Relaxed crystal structures

ScHfSi (P4/nmm), relaxed in r2SCAN:
{"group": "P4/nmm", "origin": 2, "cell": {"a": 4.044, "c": 7.377}, "sites": [["Sc", "2c", 0.25, 0.25, 0.3478], ["Hf", "2a", 0.75, 0.25, 0], ["Si", "2c", 0.25, 0.25, 0.7305]]}

ScTiSi (P4/nmm), relaxed in r2SCAN:
{"group": "P4/nmm", "origin": 2, "cell": {"a": 3.885, "c": 7.242}, "sites": [["Sc", "2c", 0.25, 0.25, 0.3478], ["Ti", "2a", 0.75, 0.25, 0], ["Si", "2c", 0.25, 0.25, 0.7432]]}

LuTiSi (P4/nmm), relaxed in PBEsol:
{"group": "P4/nmm", "origin": 2, "cell": {"a": 3.928, "c": 7.328}, "sites": [["Lu", "2c", 0.25, 0.25, 0.3452], ["Ti", "2a", 0.75, 0.25, 0], ["Si", "2c", 0.25, 0.25, 0.7525]]}

YHfGe (P4/nmm), relaxed in r2SCAN:
{"group": "P4/nmm", "origin": 2, "cell": {"a": 4.172, "c": 7.864}, "sites": [["Y", "2c", 0.25, 0.25, 0.3459], ["Hf", "2a", 0.75, 0.25, 0], ["Ge", "2c", 0.25, 0.25, 0.7412]]}

LuTiSi (I4/mmm), relaxed in PBEsol:
{"group": "I4/mmm", "cell": {"a": 3.895, "c": 14.851}, "sites": [["Lu", "4e", 0, 0, 0.3249], ["Ti", "4c", 0, 0.5, 0], ["Si", "4e", 0, 0, 0.1248]]}

LuZrSn (P4/nmm), relaxed in r2SCAN:
{"group": "P4/nmm", "origin": 2, "cell": {"a": 4.337, "c": 8.038}, "sites": [["Lu", "2c", 0.25, 0.25, 0.3362], ["Zr", "2a", 0.75, 0.25, 0], ["Sn", "2c", 0.25, 0.25, 0.7257]]}

YTiSi (P4/nmm), relaxed in PBEsol:
{"group": "P4/nmm", "origin": 2, "cell": {"a": 3.993, "c": 7.507}, "sites": [["Y", "2c", 0.25, 0.25, 0.3447], ["Ti", "2a", 0.75, 0.25, 0], ["Si", "2c", 0.25, 0.25, 0.763]]}
